Relaxed structures from a DFT study of the reaction MoO2Cl2 → MoO2Cl* + Cl* (dissociative adsorption) on bare Ge(100), with buckled dimers (p(2×2))

They can include metastable forms and reference structures, such as a clean host or a free molecule. Learned potentials proposed many of the starting structures, and made any amorphous part.

A slab (Cl2Ge56H16MoO2), relaxed in r2SCAN+rVV10 with the first 32 atoms held:
77
Lattice="11.3135 0 0 0 11.3135 0 0 0 27.5" pbc="T T F"
H 3.683 0.842 6.007
H 9.322 0.855 6
H 4.815 1.974 6.007
H 10.459 1.992 6
H 0.855 3.665 6
H 6.498 3.683 6.007
H 1.992 4.802 6
H 7.63 4.815 6.007
H 3.665 6.511 6
H 9.34 6.498 6.007
H 4.802 7.649 6
H 10.472 7.63 6.007
H 0.842 9.34 6.007
H 6.511 9.322 6
H 1.974 10.472 6.007
H 7.649 10.459 6
Ge 2.828 0 6.938
Ge 8.485 0 6.938
Ge 0 2.828 6.938
Ge 5.657 2.828 6.938
Ge 2.828 5.657 6.938
Ge 8.485 5.657 6.938
Ge 0 8.485 6.938
Ge 5.657 8.485 6.938
Ge 1.414 1.414 8.352
Ge 7.071 1.414 8.352
Ge 4.243 4.243 8.352
Ge 9.899 4.243 8.352
Ge 1.414 7.071 8.352
Ge 7.071 7.071 8.352
Ge 4.243 9.899 8.352
Ge 9.899 9.899 8.352
Ge 5.625 5.688 9.742
Ge 8.532 2.782 9.752
Ge 2.795 2.868 9.76
Ge 0.013 5.647 9.768
Ge 2.869 8.444 9.768
Ge 8.445 8.518 9.761
Ge 0.004 11.31 9.764
Ge 5.666 11.301 9.768
Ge 7.072 4.242 11.02
Ge 4.209 1.42 11.097
Ge 9.894 7.105 11.097
Ge 1.443 9.87 11.111
Ge 9.927 1.386 11.248
Ge 1.428 4.278 11.261
Ge 4.258 7.055 11.277
Ge 7.035 9.886 11.261
Ge 5.665 2.866 12.413
Ge 8.447 5.649 12.413
Ge 2.814 0.014 12.512
Ge 11.299 8.499 12.512
Ge 0.046 2.815 12.676
Ge 8.498 11.268 12.677
Ge 2.834 5.686 12.768
Ge 5.628 8.479 12.768
Ge 7.046 1.495 13.911
Ge 9.819 4.268 13.911
Ge 1.553 1.434 14.055
Ge 4.232 4.061 14.071
Ge 7.252 7.082 14.071
Ge 1.461 7.277 14.13
Ge 9.88 9.761 14.055
Ge 4.037 9.852 14.13
Ge 4.934 0.688 14.838
Ge 10.626 6.38 14.838
Ge 6.353 4.96 14.947
Ge 0.492 10.821 15.193
Ge 8.166 3.147 15.348
Ge 3.25 2.379 15.674
Ge 8.934 8.063 15.674
Ge 2.315 8.999 15.815
Cl 7.938 0.144 16.745
O 10.972 0.342 16.7
Cl 11.169 3.376 16.746
Mo 9.729 1.584 17.128
O 9.519 1.793 18.764

A slab (Cl2Ge56H16MoO2), relaxed in r2SCAN+rVV10 with the first 32 atoms held:
77
Lattice="11.3135 0 0 0 11.3135 0 0 0 27.5" pbc="T T F"
H 3.683 0.842 6.007
H 9.322 0.855 6
H 4.815 1.974 6.007
H 10.459 1.992 6
H 0.855 3.665 6
H 6.498 3.683 6.007
H 1.992 4.802 6
H 7.63 4.815 6.007
H 3.665 6.511 6
H 9.34 6.498 6.007
H 4.802 7.649 6
H 10.472 7.63 6.007
H 0.842 9.34 6.007
H 6.511 9.322 6
H 1.974 10.472 6.007
H 7.649 10.459 6
Ge 2.828 0 6.938
Ge 8.485 0 6.938
Ge 0 2.828 6.938
Ge 5.657 2.828 6.938
Ge 2.828 5.657 6.938
Ge 8.485 5.657 6.938
Ge 0 8.485 6.938
Ge 5.657 8.485 6.938
Ge 1.414 1.414 8.352
Ge 7.071 1.414 8.352
Ge 4.243 4.243 8.352
Ge 9.899 4.243 8.352
Ge 1.414 7.071 8.352
Ge 7.071 7.071 8.352
Ge 4.243 9.899 8.352
Ge 9.899 9.899 8.352
Ge 5.643 0 9.77
Ge 11.305 0.015 9.753
Ge 8.523 2.81 9.757
Ge 2.786 2.862 9.771
Ge 0.018 5.619 9.755
Ge 5.65 5.668 9.759
Ge 2.884 8.444 9.753
Ge 8.447 8.519 9.759
Ge 4.193 1.425 11.131
Ge 7.084 4.236 11.101
Ge 9.882 7.055 11.057
Ge 1.464 9.901 11.057
Ge 9.929 1.43 11.236
Ge 7.038 9.914 11.243
Ge 1.395 4.241 11.283
Ge 4.269 7.044 11.258
Ge 0.06 8.432 12.355
Ge 2.769 0.017 12.541
Ge 5.664 2.825 12.487
Ge 8.495 5.662 12.499
Ge 8.46 0.05 12.639
Ge 2.838 5.651 12.714
Ge 5.629 8.514 12.725
Ge 0.001 2.802 12.769
Ge 9.996 9.842 13.76
Ge 1.475 7.249 14.005
Ge 7.09 1.545 14.077
Ge 4.198 4.078 14.07
Ge 9.709 4.182 14.067
Ge 7.138 7.068 14.081
Ge 4.049 9.853 14.088
Ge 1.512 1.399 14.182
Ge 4.937 0.676 14.85
Ge 6.345 4.894 14.898
Ge 10.763 6.223 14.931
Ge 0.589 10.565 15.125
Ge 9.134 8.056 15.177
Ge 3.279 2.38 15.701
Ge 8.056 3.223 15.71
Ge 2.405 8.84 15.716
O 10.74 10.298 16.723
Cl 10.806 6.472 17.36
Mo 10.109 8.887 17.607
O 8.598 9.212 18.232
Cl 0.218 8.664 19.39

A slab (Cl2Ge56H16MoO2), relaxed in r2SCAN+rVV10 with the first 32 atoms held:
77
Lattice="11.3135 0 0 0 11.3135 0 0 0 27.5" pbc="T T F"
H 3.683 0.842 6.007
H 9.322 0.855 6
H 4.815 1.974 6.007
H 10.459 1.992 6
H 0.855 3.665 6
H 6.498 3.683 6.007
H 1.992 4.802 6
H 7.63 4.815 6.007
H 3.665 6.511 6
H 9.34 6.498 6.007
H 4.802 7.649 6
H 10.472 7.63 6.007
H 0.842 9.34 6.007
H 6.511 9.322 6
H 1.974 10.472 6.007
H 7.649 10.459 6
Ge 2.828 0 6.938
Ge 8.485 0 6.938
Ge 0 2.828 6.938
Ge 5.657 2.828 6.938
Ge 2.828 5.657 6.938
Ge 8.485 5.657 6.938
Ge 0 8.485 6.938
Ge 5.657 8.485 6.938
Ge 1.414 1.414 8.352
Ge 7.071 1.414 8.352
Ge 4.243 4.243 8.352
Ge 9.899 4.243 8.352
Ge 1.414 7.071 8.352
Ge 7.071 7.071 8.352
Ge 4.243 9.899 8.352
Ge 9.899 9.899 8.352
Ge 5.611 5.684 9.749
Ge 8.528 2.783 9.751
Ge 2.813 2.866 9.765
Ge 0.014 5.653 9.76
Ge 2.863 8.446 9.772
Ge 8.445 8.53 9.758
Ge 0.003 11.3 9.764
Ge 5.668 11.302 9.76
Ge 7.054 4.227 11.025
Ge 4.234 1.417 11.111
Ge 9.91 7.127 11.083
Ge 1.427 9.856 11.126
Ge 9.917 1.374 11.237
Ge 1.452 4.3 11.242
Ge 4.244 7.057 11.289
Ge 7.021 9.893 11.259
Ge 8.413 5.699 12.349
Ge 2.82 0.004 12.492
Ge 5.704 2.832 12.478
Ge 0.017 8.457 12.55
Ge 0.063 2.82 12.601
Ge 8.503 11.244 12.679
Ge 2.825 5.698 12.802
Ge 5.616 8.487 12.769
Ge 9.828 4.315 13.727
Ge 7.08 1.428 14.02
Ge 1.569 1.467 13.99
Ge 9.861 9.716 14.043
Ge 4.258 4.08 14.087
Ge 7.261 7.114 14.066
Ge 4.006 9.849 14.14
Ge 1.414 7.238 14.215
Ge 4.898 0.683 14.87
Ge 6.383 4.996 14.929
Ge 10.602 6.219 15.032
Ge 0.373 10.962 15.103
Ge 8.248 3.243 15.223
Ge 3.233 2.403 15.66
Ge 8.91 8.05 15.724
Ge 2.247 9.058 15.843
O 10.576 0.875 16.221
Cl 10.683 4.693 17.049
Mo 9.95 2.245 17.164
O 8.61 1.771 18.035
Cl 0.29 2.336 18.758

A slab (Cl2Ge56H16MoO2), relaxed in r2SCAN+rVV10 with the first 32 atoms held:
77
Lattice="11.3135 0 0 0 11.3135 0 0 0 27.5" pbc="T T F"
H 3.683 0.842 6.007
H 9.322 0.855 6
H 4.815 1.974 6.007
H 10.459 1.992 6
H 0.855 3.665 6
H 6.498 3.683 6.007
H 1.992 4.802 6
H 7.63 4.815 6.007
H 3.665 6.511 6
H 9.34 6.498 6.007
H 4.802 7.648 6
H 10.472 7.63 6.007
H 0.842 9.34 6.007
H 6.511 9.322 6
H 1.974 10.472 6.007
H 7.648 10.459 6
Ge 2.828 0 6.938
Ge 8.485 0 6.938
Ge 0 2.828 6.938
Ge 5.657 2.828 6.938
Ge 2.828 5.657 6.938
Ge 8.485 5.657 6.938
Ge 0 8.485 6.938
Ge 5.657 8.485 6.938
Ge 1.414 1.414 8.352
Ge 7.071 1.414 8.352
Ge 4.243 4.243 8.352
Ge 9.899 4.243 8.352
Ge 1.414 7.071 8.352
Ge 7.071 7.071 8.352
Ge 4.243 9.899 8.352
Ge 9.899 9.899 8.352
Ge 5.643 0 9.77
Ge 11.305 0.015 9.754
Ge 8.522 2.81 9.757
Ge 2.786 2.863 9.77
Ge 0.017 5.619 9.755
Ge 5.651 5.668 9.759
Ge 2.884 8.444 9.752
Ge 8.447 8.519 9.759
Ge 4.194 1.426 11.131
Ge 7.084 4.236 11.102
Ge 9.881 7.054 11.058
Ge 1.464 9.901 11.057
Ge 9.929 1.431 11.235
Ge 7.039 9.914 11.243
Ge 1.394 4.241 11.283
Ge 4.268 7.044 11.258
Ge 0.06 8.431 12.355
Ge 2.77 0.017 12.541
Ge 5.664 2.825 12.489
Ge 8.494 5.661 12.5
Ge 8.459 0.052 12.639
Ge 2.838 5.651 12.714
Ge 5.629 8.513 12.724
Ge 0 2.803 12.77
Ge 9.995 9.843 13.759
Ge 1.475 7.249 14.006
Ge 7.091 1.545 14.08
Ge 4.197 4.077 14.072
Ge 9.709 4.182 14.07
Ge 7.136 7.067 14.081
Ge 4.05 9.852 14.087
Ge 1.513 1.401 14.182
Ge 4.937 0.676 14.851
Ge 6.343 4.894 14.9
Ge 10.762 6.225 14.933
Ge 0.589 10.565 15.123
Ge 9.131 8.057 15.174
Ge 3.278 2.38 15.703
Ge 8.056 3.224 15.713
Ge 2.405 8.841 15.714
O 10.744 10.297 16.723
Cl 10.8 6.478 17.361
Mo 10.095 8.895 17.607
O 8.579 9.234 18.209
Cl 0.173 8.666 19.412

A slab (Cl2Ge56H16MoO2), relaxed in r2SCAN+rVV10 with the first 32 atoms held:
77
Lattice="11.3135 0 0 0 11.3135 0 0 0 27.5" pbc="T T F"
H 3.683 0.842 6.007
H 9.322 0.855 6
H 4.815 1.974 6.007
H 10.459 1.992 6
H 0.855 3.665 6
H 6.498 3.683 6.007
H 1.992 4.802 6
H 7.63 4.815 6.007
H 3.665 6.511 6
H 9.34 6.498 6.007
H 4.802 7.649 6
H 10.472 7.63 6.007
H 0.842 9.34 6.007
H 6.511 9.322 6
H 1.974 10.472 6.007
H 7.649 10.459 6
Ge 2.828 0 6.938
Ge 8.485 0 6.938
Ge 0 2.828 6.938
Ge 5.657 2.828 6.938
Ge 2.828 5.657 6.938
Ge 8.485 5.657 6.938
Ge 0 8.485 6.938
Ge 5.657 8.485 6.938
Ge 1.414 1.414 8.352
Ge 7.071 1.414 8.352
Ge 4.243 4.243 8.352
Ge 9.899 4.243 8.352
Ge 1.414 7.071 8.352
Ge 7.071 7.071 8.352
Ge 4.243 9.899 8.352
Ge 9.899 9.899 8.352
Ge 5.655 0.011 9.77
Ge 11.299 0.012 9.756
Ge 8.522 2.777 9.761
Ge 2.792 2.871 9.772
Ge 0.038 5.634 9.754
Ge 5.642 5.664 9.756
Ge 2.856 8.444 9.764
Ge 8.452 8.52 9.758
Ge 4.234 1.467 11.128
Ge 7.072 4.209 11.071
Ge 9.913 7.083 11.053
Ge 1.419 9.891 11.087
Ge 7.056 9.928 11.239
Ge 9.932 1.395 11.264
Ge 1.416 4.264 11.288
Ge 4.242 7.041 11.254
Ge 8.549 5.599 12.372
Ge 5.648 2.878 12.54
Ge 0.01 8.463 12.468
Ge 2.827 11.306 12.473
Ge 8.453 0.02 12.726
Ge 11.309 2.835 12.736
Ge 5.636 8.505 12.668
Ge 2.852 5.655 12.78
Ge 7.179 6.984 13.815
Ge 9.709 4.214 14.029
Ge 9.943 9.828 14.034
Ge 1.585 1.463 14.068
Ge 7.122 1.6 14.092
Ge 1.421 7.241 14.054
Ge 4.093 9.869 14.057
Ge 4.273 4.147 14.175
Ge 4.975 0.708 14.838
Ge 0.792 10.612 14.898
Ge 10.834 6.112 15.144
Ge 6.393 5.062 15.151
Ge 9.002 7.857 15.272
Ge 3.288 2.376 15.693
Ge 8.123 3.246 15.74
Ge 2.437 8.88 15.69
O 6.541 6.072 16.807
Cl 6.007 9.464 17.04
Cl 0.01 5.605 17.213
Mo 7.345 7.644 17.162
O 8.216 7.618 18.586

A slab (Cl2Ge56H16MoO2, net moment 1 μB), relaxed in r2SCAN+rVV10 with the first 32 atoms held:
77
Lattice="11.3135 0 0 0 11.3135 0 0 0 27.5" pbc="T T F"
H 3.683 0.842 6.007
H 9.322 0.855 6
H 4.815 1.974 6.007
H 10.459 1.992 6
H 0.855 3.665 6
H 6.498 3.683 6.007
H 1.992 4.802 6
H 7.63 4.815 6.007
H 3.665 6.511 6
H 9.34 6.498 6.007
H 4.802 7.649 6
H 10.472 7.63 6.007
H 0.842 9.34 6.007
H 6.511 9.322 6
H 1.974 10.472 6.007
H 7.649 10.459 6
Ge 2.828 0 6.938
Ge 8.485 0 6.938
Ge 0 2.828 6.938
Ge 5.657 2.828 6.938
Ge 2.828 5.657 6.938
Ge 8.485 5.657 6.938
Ge 0 8.485 6.938
Ge 5.657 8.485 6.938
Ge 1.414 1.414 8.352
Ge 7.071 1.414 8.352
Ge 4.243 4.243 8.352
Ge 9.899 4.243 8.352
Ge 1.414 7.071 8.352
Ge 7.071 7.071 8.352
Ge 4.243 9.899 8.352
Ge 9.899 9.899 8.352
Ge 5.657 0.008 9.776
Ge 11.3 0.01 9.76
Ge 8.52 2.781 9.766
Ge 2.792 2.869 9.776
Ge 0.034 5.64 9.76
Ge 5.642 5.664 9.761
Ge 2.853 8.448 9.774
Ge 8.453 8.519 9.766
Ge 4.232 1.46 11.126
Ge 7.069 4.207 11.074
Ge 9.908 7.078 11.065
Ge 1.405 9.882 11.097
Ge 7.059 9.926 11.246
Ge 9.926 1.394 11.261
Ge 1.415 4.266 11.282
Ge 4.245 7.044 11.256
Ge 8.537 5.6 12.384
Ge 5.63 2.883 12.538
Ge 11.307 8.469 12.491
Ge 2.826 11.299 12.473
Ge 8.46 0.022 12.749
Ge 5.652 8.492 12.702
Ge 11.309 2.83 12.752
Ge 2.846 5.659 12.8
Ge 7.201 6.978 13.849
Ge 9.714 4.217 14.028
Ge 1.601 1.466 14.07
Ge 7.123 1.626 14.081
Ge 1.415 7.239 14.061
Ge 9.908 9.808 14.076
Ge 4.093 9.868 14.053
Ge 4.286 4.159 14.176
Ge 4.959 0.725 14.861
Ge 0.789 10.604 14.894
Ge 6.389 5.084 15.243
Ge 10.796 6.142 15.183
Ge 8.98 7.867 15.361
Ge 3.281 2.397 15.734
Ge 2.436 8.889 15.72
Ge 8.123 3.254 15.773
O 6.345 6.032 16.856
Cl 6.206 9.564 16.954
Cl 0.011 5.568 17.223
Mo 7.302 7.564 17.262
O 8.222 7.531 18.652

A slab (Cl2Ge56H16MoO2), relaxed in r2SCAN+rVV10 with the first 32 atoms held:
77
Lattice="11.3135 0 0 0 11.3135 0 0 0 27.5" pbc="T T F"
H 3.683 0.842 6.007
H 9.322 0.855 6
H 4.815 1.974 6.007
H 10.459 1.992 6
H 0.855 3.665 6
H 6.498 3.683 6.007
H 1.992 4.802 6
H 7.63 4.815 6.007
H 3.665 6.511 6
H 9.34 6.498 6.007
H 4.802 7.649 6
H 10.472 7.63 6.007
H 0.842 9.34 6.007
H 6.511 9.322 6
H 1.974 10.472 6.007
H 7.649 10.459 6
Ge 2.828 0 6.938
Ge 8.485 0 6.938
Ge 0 2.828 6.938
Ge 5.657 2.828 6.938
Ge 2.828 5.657 6.938
Ge 8.485 5.657 6.938
Ge 0 8.485 6.938
Ge 5.657 8.485 6.938
Ge 1.414 1.414 8.352
Ge 7.071 1.414 8.352
Ge 4.243 4.243 8.352
Ge 9.899 4.243 8.352
Ge 1.414 7.071 8.352
Ge 7.071 7.071 8.352
Ge 4.243 9.899 8.352
Ge 9.899 9.899 8.352
Ge 11.308 0.015 9.754
Ge 8.525 2.797 9.764
Ge 2.786 2.87 9.768
Ge 0.023 5.634 9.762
Ge 5.638 5.664 9.754
Ge 2.86 8.447 9.765
Ge 8.451 8.518 9.755
Ge 5.662 11.308 9.762
Ge 4.216 1.434 11.097
Ge 7.073 4.228 11.084
Ge 9.891 7.079 11.071
Ge 1.429 9.898 11.089
Ge 7.056 9.911 11.243
Ge 9.958 1.432 11.252
Ge 1.402 4.257 11.29
Ge 4.227 7.014 11.255
Ge 8.526 5.617 12.442
Ge 0.033 8.451 12.443
Ge 5.66 2.826 12.476
Ge 2.839 11.298 12.485
Ge 8.497 0.037 12.654
Ge 5.621 8.469 12.66
Ge 0.037 2.827 12.789
Ge 2.82 5.631 12.792
Ge 7.124 7.006 13.94
Ge 9.957 9.854 13.938
Ge 7.135 1.586 13.981
Ge 4.084 9.839 14.002
Ge 1.653 1.444 14.134
Ge 4.214 4.017 14.132
Ge 9.739 4.254 14.082
Ge 1.399 7.248 14.089
Ge 6.378 4.866 14.873
Ge 0.785 10.604 14.87
Ge 5.286 0.377 15.056
Ge 10.752 6.211 15.241
Ge 8.928 8.053 15.271
Ge 8.09 3.203 15.672
Ge 2.443 8.89 15.688
Ge 3.432 2.238 15.81
O 6.515 10.589 16.138
Mo 7.623 9.46 16.975
Cl 11.217 5.742 17.323
O 6.823 8.305 17.877
Cl 9.27 10.482 18.119

A slab (Cl2Ge56H16MoO2), relaxed in r2SCAN+rVV10 with the first 32 atoms held:
77
Lattice="11.3135 0 0 0 11.3135 0 0 0 27.5" pbc="T T F"
H 3.683 0.842 6.007
H 9.322 0.855 6
H 4.815 1.974 6.007
H 10.459 1.992 6
H 0.855 3.665 6
H 6.498 3.683 6.007
H 1.992 4.802 6
H 7.63 4.815 6.007
H 3.665 6.511 6
H 9.34 6.498 6.007
H 4.802 7.649 6
H 10.472 7.63 6.007
H 0.842 9.34 6.007
H 6.511 9.322 6
H 1.974 10.472 6.007
H 7.649 10.459 6
Ge 2.828 0 6.938
Ge 8.485 0 6.938
Ge 0 2.828 6.938
Ge 5.657 2.828 6.938
Ge 2.828 5.657 6.938
Ge 8.485 5.657 6.938
Ge 0 8.485 6.938
Ge 5.657 8.485 6.938
Ge 1.414 1.414 8.352
Ge 7.071 1.414 8.352
Ge 4.243 4.243 8.352
Ge 9.899 4.243 8.352
Ge 1.414 7.071 8.352
Ge 7.071 7.071 8.352
Ge 4.243 9.899 8.352
Ge 9.899 9.899 8.352
Ge 11.31 0.019 9.752
Ge 8.52 2.804 9.76
Ge 2.79 2.864 9.772
Ge 0.02 5.629 9.758
Ge 5.638 5.668 9.751
Ge 2.863 8.451 9.759
Ge 8.45 8.518 9.759
Ge 5.66 11.305 9.763
Ge 4.215 1.423 11.11
Ge 7.073 4.241 11.085
Ge 9.888 7.067 11.069
Ge 1.435 9.902 11.081
Ge 9.955 1.436 11.243
Ge 7.05 9.911 11.249
Ge 1.403 4.253 11.287
Ge 4.232 7.024 11.252
Ge 0.052 8.433 12.408
Ge 5.684 2.807 12.466
Ge 8.511 5.627 12.459
Ge 2.841 11.288 12.51
Ge 8.512 0.035 12.635
Ge 5.617 8.466 12.675
Ge 0.003 2.861 12.78
Ge 2.801 5.657 12.772
Ge 9.945 9.79 13.863
Ge 7.175 1.602 13.985
Ge 7.14 7.038 13.98
Ge 4.054 9.802 14.039
Ge 1.531 1.382 14.121
Ge 4.26 4.088 14.086
Ge 9.735 4.286 14.106
Ge 1.393 7.255 14.092
Ge 6.415 4.89 14.891
Ge 5.441 0.245 15.043
Ge 0.678 10.556 14.954
Ge 10.736 6.265 15.239
Ge 8.916 8.094 15.312
Ge 3.541 2.105 15.427
Ge 8.111 3.206 15.706
Ge 2.423 8.862 15.748
O 6.429 10.675 16.365
Mo 7.842 9.709 17.051
Cl 11.273 5.737 17.293
Cl 9.82 10.881 17.303
O 7.527 8.685 18.327

A slab (Cl2Ge56H16MoO2), relaxed in r2SCAN+rVV10 with the first 32 atoms held:
77
Lattice="11.3135 0 0 0 11.3135 0 0 0 27.5" pbc="T T F"
H 3.683 0.842 6.007
H 9.322 0.855 6
H 4.815 1.974 6.007
H 10.459 1.992 6
H 0.855 3.665 6
H 6.498 3.683 6.007
H 1.992 4.802 6
H 7.63 4.815 6.007
H 3.665 6.511 6
H 9.34 6.498 6.007
H 4.802 7.649 6
H 10.472 7.63 6.007
H 0.842 9.34 6.007
H 6.511 9.322 6
H 1.974 10.472 6.007
H 7.649 10.459 6
Ge 2.828 0 6.938
Ge 8.485 0 6.938
Ge 0 2.828 6.938
Ge 5.657 2.828 6.938
Ge 2.828 5.657 6.938
Ge 8.485 5.657 6.938
Ge 0 8.485 6.938
Ge 5.657 8.485 6.938
Ge 1.414 1.414 8.352
Ge 7.071 1.414 8.352
Ge 4.243 4.243 8.352
Ge 9.899 4.243 8.352
Ge 1.414 7.071 8.352
Ge 7.071 7.071 8.352
Ge 4.243 9.899 8.352
Ge 9.899 9.899 8.352
Ge 11.302 0.013 9.756
Ge 8.522 2.799 9.754
Ge 2.791 2.864 9.768
Ge 0.022 5.629 9.758
Ge 5.642 5.671 9.752
Ge 2.861 8.45 9.765
Ge 8.454 8.519 9.761
Ge 5.657 11.311 9.762
Ge 4.215 1.426 11.109
Ge 7.076 4.228 11.075
Ge 9.885 7.063 11.075
Ge 1.427 9.898 11.096
Ge 9.927 1.418 11.243
Ge 7.053 9.918 11.243
Ge 1.402 4.25 11.279
Ge 4.26 7.05 11.254
Ge 0.077 8.381 12.435
Ge 2.809 0.016 12.507
Ge 5.676 2.82 12.475
Ge 8.5 5.619 12.453
Ge 8.459 0.044 12.669
Ge 11.311 2.82 12.745
Ge 2.845 5.656 12.725
Ge 5.624 8.526 12.704
Ge 10.013 9.849 13.857
Ge 9.724 4.213 14.046
Ge 7.117 7.022 13.992
Ge 1.571 1.44 14.088
Ge 7.106 1.565 14.084
Ge 4.213 4.074 14.064
Ge 1.488 7.233 14.071
Ge 4.068 9.868 14.09
Ge 4.957 0.695 14.851
Ge 6.37 4.871 14.895
Ge 10.883 6.105 15.119
Ge 0.706 10.663 15.133
Ge 9.087 7.881 15.164
Ge 3.274 2.39 15.695
Ge 8.106 3.223 15.713
Ge 2.439 8.861 15.748
O 7.984 10.834 16.408
Mo 9.4 9.951 16.602
O 10.947 10.936 16.67
Cl 11.286 5.667 17.226
Cl 9.283 8.771 18.527

A slab (Cl2Ge56H16MoO2), relaxed in r2SCAN+rVV10 with the first 32 atoms held:
77
Lattice="11.3135 0 0 0 11.3135 0 0 0 27.5" pbc="T T F"
H 3.683 0.842 6.007
H 9.322 0.855 6
H 4.815 1.974 6.007
H 10.459 1.992 6
H 0.855 3.665 6
H 6.498 3.683 6.007
H 1.992 4.802 6
H 7.63 4.815 6.007
H 3.665 6.511 6
H 9.34 6.498 6.007
H 4.802 7.648 6
H 10.472 7.63 6.007
H 0.842 9.34 6.007
H 6.511 9.322 6
H 1.974 10.472 6.007
H 7.648 10.459 6
Ge 2.828 0 6.938
Ge 8.485 0 6.938
Ge 0 2.828 6.938
Ge 5.657 2.828 6.938
Ge 2.828 5.657 6.938
Ge 8.485 5.657 6.938
Ge 0 8.485 6.938
Ge 5.657 8.485 6.938
Ge 1.414 1.414 8.352
Ge 7.071 1.414 8.352
Ge 4.243 4.243 8.352
Ge 9.899 4.243 8.352
Ge 1.414 7.071 8.352
Ge 7.071 7.071 8.352
Ge 4.243 9.899 8.352
Ge 9.899 9.899 8.352
Ge 5.659 -0.001 9.762
Ge 11.299 0.014 9.752
Ge 8.521 2.795 9.764
Ge 2.793 2.866 9.767
Ge 0.028 5.635 9.758
Ge 5.645 5.668 9.756
Ge 2.858 8.448 9.754
Ge 8.451 8.516 9.761
Ge 4.23 1.441 11.108
Ge 7.073 4.228 11.095
Ge 9.907 7.084 11.075
Ge 1.428 9.893 11.074
Ge 4.239 7.043 11.243
Ge 7.052 9.917 11.243
Ge 9.921 1.397 11.254
Ge 1.406 4.255 11.278
Ge 8.589 5.578 12.435
Ge 5.641 2.847 12.504
Ge 0.037 8.469 12.453
Ge 2.835 11.294 12.475
Ge 8.445 0.033 12.703
Ge 0.001 2.813 12.726
Ge 2.837 5.659 12.745
Ge 5.612 8.511 12.669
Ge 7.125 6.962 13.856
Ge 1.443 7.245 14.047
Ge 9.951 9.855 13.99
Ge 1.585 1.446 14.065
Ge 7.102 1.589 14.088
Ge 4.219 4.086 14.085
Ge 9.737 4.169 14.073
Ge 4.091 9.863 14.083
Ge 4.962 0.698 14.849
Ge 0.788 10.604 14.895
Ge 6.307 4.955 15.133
Ge 10.863 6.089 15.121
Ge 9.093 7.889 15.169
Ge 3.271 2.384 15.693
Ge 8.107 3.218 15.748
Ge 2.433 8.865 15.713
O 6.142 8.99 16.412
Mo 7.021 7.573 16.603
O 6.029 6.029 16.665
Cl 11.294 5.695 17.23
Cl 8.189 7.682 18.535
